Relaxed structures from a DFT study of a single Cu adatom on Ge(100)-(2×1), with one H on each dimer atom

They can include metastable forms and reference structures, such as a clean host or a free molecule. Learned potentials proposed many of the starting structures, and made any amorphous part.

A clean slab (Ge56H24), relaxed in r2SCAN+rVV10 with the first 32 atoms held:
80
Lattice="11.3135 0 0 0 11.3135 0 0 0 26.2" pbc="T T F"
H 9.33 0.848 2
H 3.676 0.85 2.007
H 4.807 1.982 2.007
H 10.466 1.984 2
H 0.845 3.676 2
H 6.504 3.679 2.007
H 1.981 4.812 2
H 7.635 4.81 2.007
H 3.673 6.505 2
H 9.332 6.507 2.007
H 4.809 7.641 2
H 10.464 7.638 2.007
H 0.847 9.335 2.007
H 6.501 9.333 2
H 1.979 10.467 2.007
H 7.638 10.469 2
Ge 2.827 0.002 2.937
Ge 8.484 0.002 2.937
Ge 5.655 2.83 2.937
Ge 11.312 2.83 2.937
Ge 2.827 5.659 2.937
Ge 8.484 5.659 2.937
Ge 5.655 8.487 2.937
Ge 11.312 8.487 2.937
Ge 1.413 1.416 4.352
Ge 7.07 1.416 4.352
Ge 4.241 4.244 4.352
Ge 9.898 4.244 4.352
Ge 1.413 7.073 4.352
Ge 7.07 7.073 4.352
Ge 4.241 9.901 4.352
Ge 9.898 9.901 4.352
Ge 11.29 0.024 5.758
Ge 8.506 2.808 5.758
Ge 2.805 2.852 5.758
Ge 0.021 5.636 5.758
Ge 5.633 5.681 5.758
Ge 2.849 8.465 5.758
Ge 8.462 8.509 5.758
Ge 5.678 11.293 5.758
Ge 4.241 1.416 7.082
Ge 7.07 4.244 7.082
Ge 9.898 7.073 7.082
Ge 1.413 9.901 7.082
Ge 9.898 1.416 7.254
Ge 1.413 4.244 7.254
Ge 4.241 7.073 7.254
Ge 7.07 9.901 7.254
Ge 2.827 0.002 8.443
Ge 5.655 2.83 8.443
Ge 8.484 5.659 8.443
Ge 11.312 8.487 8.443
Ge 8.484 0.002 8.713
Ge 11.312 2.83 8.713
Ge 2.827 5.659 8.713
Ge 5.655 8.487 8.713
Ge 1.496 1.333 10.001
Ge 6.987 1.499 10.001
Ge 4.324 4.162 10.001
Ge 9.815 4.327 10.001
Ge 7.152 6.99 10.001
Ge 1.33 7.155 10.001
Ge 9.981 9.818 10.001
Ge 4.159 9.984 10.001
Ge 5.124 0.533 11.261
Ge 3.358 2.299 11.261
Ge 7.952 3.362 11.261
Ge 6.187 5.127 11.261
Ge 10.781 6.19 11.261
Ge 9.015 7.955 11.261
Ge 2.296 9.018 11.261
Ge 0.53 10.784 11.261
H 5.502 0.155 12.703
H 2.981 2.677 12.703
H 8.33 2.984 12.703
H 5.809 5.505 12.703
H 11.159 5.812 12.703
H 8.637 8.333 12.703
H 2.674 8.64 12.703
H 0.152 11.162 12.703

A clean slab (Ge56H24), relaxed in rev-vdW-DF2 with the first 32 atoms held:
80
Lattice="11.3135 0 0 0 11.3135 0 0 0 26.2" pbc="T T F"
H 9.33 0.848 2
H 3.676 0.85 2.007
H 4.807 1.982 2.007
H 10.466 1.984 2
H 0.845 3.676 2
H 6.504 3.679 2.007
H 1.981 4.812 2
H 7.635 4.81 2.007
H 3.673 6.505 2
H 9.332 6.507 2.007
H 4.809 7.641 2
H 10.464 7.638 2.007
H 0.847 9.335 2.007
H 6.501 9.333 2
H 1.979 10.467 2.007
H 7.638 10.469 2
Ge 2.827 0.002 2.937
Ge 8.484 0.002 2.937
Ge 5.655 2.83 2.937
Ge 11.312 2.83 2.937
Ge 2.827 5.659 2.937
Ge 8.484 5.659 2.937
Ge 5.655 8.487 2.937
Ge 11.312 8.487 2.937
Ge 1.413 1.416 4.352
Ge 7.07 1.416 4.352
Ge 4.241 4.244 4.352
Ge 9.898 4.244 4.352
Ge 1.413 7.073 4.352
Ge 7.07 7.073 4.352
Ge 4.241 9.901 4.352
Ge 9.898 9.901 4.352
Ge 11.292 0.022 5.792
Ge 8.504 2.81 5.792
Ge 2.807 2.85 5.792
Ge 0.019 5.639 5.792
Ge 5.636 5.678 5.792
Ge 2.847 8.467 5.792
Ge 8.464 8.507 5.792
Ge 5.676 11.295 5.792
Ge 4.241 1.416 7.157
Ge 7.07 4.244 7.157
Ge 9.898 7.073 7.157
Ge 1.413 9.901 7.157
Ge 9.898 1.416 7.313
Ge 1.413 4.244 7.313
Ge 4.241 7.073 7.313
Ge 7.07 9.901 7.313
Ge 2.827 0.002 8.554
Ge 5.655 2.83 8.554
Ge 8.484 5.659 8.554
Ge 11.312 8.487 8.554
Ge 8.484 0.002 8.803
Ge 11.312 2.83 8.803
Ge 2.827 5.659 8.803
Ge 5.655 8.487 8.803
Ge 1.49 1.339 10.134
Ge 6.993 1.493 10.134
Ge 4.318 4.168 10.134
Ge 9.821 4.321 10.134
Ge 7.146 6.996 10.134
Ge 1.336 7.149 10.134
Ge 9.975 9.824 10.134
Ge 4.165 9.978 10.134
Ge 5.132 0.525 11.426
Ge 3.35 2.307 11.426
Ge 7.961 3.353 11.426
Ge 6.179 5.135 11.426
Ge 10.789 6.182 11.426
Ge 9.007 7.964 11.426
Ge 2.304 9.01 11.426
Ge 0.522 10.792 11.426
H 5.524 0.133 12.881
H 2.958 2.699 12.881
H 8.353 2.961 12.881
H 5.787 5.527 12.881
H 11.181 5.79 12.881
H 8.615 8.356 12.881
H 2.696 8.618 12.881
H 0.13 11.184 12.881

A clean slab (Ge56H24), relaxed in PBEsol with the first 32 atoms held:
80
Lattice="11.3135 0 0 0 11.3135 0 0 0 26.2" pbc="T T F"
H 9.33 0.848 2
H 3.676 0.85 2.007
H 4.807 1.982 2.007
H 10.466 1.984 2
H 0.845 3.676 2
H 6.504 3.679 2.007
H 1.981 4.812 2
H 7.635 4.81 2.007
H 3.673 6.505 2
H 9.332 6.507 2.007
H 4.809 7.641 2
H 10.464 7.638 2.007
H 0.847 9.335 2.007
H 6.501 9.333 2
H 1.979 10.467 2.007
H 7.638 10.469 2
Ge 2.827 0.002 2.937
Ge 8.484 0.002 2.937
Ge 5.655 2.83 2.937
Ge 11.312 2.83 2.937
Ge 2.827 5.659 2.937
Ge 8.484 5.659 2.937
Ge 5.655 8.487 2.937
Ge 11.312 8.487 2.937
Ge 1.413 1.416 4.352
Ge 7.07 1.416 4.352
Ge 4.241 4.244 4.352
Ge 9.898 4.244 4.352
Ge 1.413 7.073 4.352
Ge 7.07 7.073 4.352
Ge 4.241 9.901 4.352
Ge 9.898 9.901 4.352
Ge 11.29 0.024 5.762
Ge 8.507 2.808 5.762
Ge 2.804 2.853 5.762
Ge 0.021 5.636 5.762
Ge 5.633 5.681 5.762
Ge 2.85 8.464 5.762
Ge 8.461 8.51 5.762
Ge 5.678 11.293 5.762
Ge 4.241 1.416 7.092
Ge 7.07 4.244 7.092
Ge 9.898 7.073 7.092
Ge 1.413 9.901 7.092
Ge 9.898 1.416 7.263
Ge 1.413 4.244 7.263
Ge 4.241 7.073 7.263
Ge 7.07 9.901 7.263
Ge 2.827 0.002 8.46
Ge 5.655 2.83 8.46
Ge 8.484 5.659 8.46
Ge 11.312 8.487 8.46
Ge 8.484 0.002 8.727
Ge 11.312 2.83 8.727
Ge 2.827 5.659 8.727
Ge 5.655 8.487 8.727
Ge 1.495 1.333 10.019
Ge 6.987 1.498 10.019
Ge 4.324 4.162 10.019
Ge 9.816 4.327 10.019
Ge 7.152 6.99 10.019
Ge 1.331 7.155 10.019
Ge 9.98 9.819 10.019
Ge 4.159 9.984 10.019
Ge 5.122 0.535 11.278
Ge 3.36 2.297 11.278
Ge 7.951 3.363 11.278
Ge 6.189 5.125 11.278
Ge 10.779 6.192 11.278
Ge 9.017 7.954 11.278
Ge 2.294 9.02 11.278
Ge 0.532 10.782 11.278
H 5.496 0.161 12.735
H 2.986 2.671 12.735
H 8.325 2.99 12.735
H 5.815 5.499 12.735
H 11.153 5.818 12.735
H 8.643 8.328 12.735
H 2.668 8.646 12.735
H 0.158 11.156 12.735
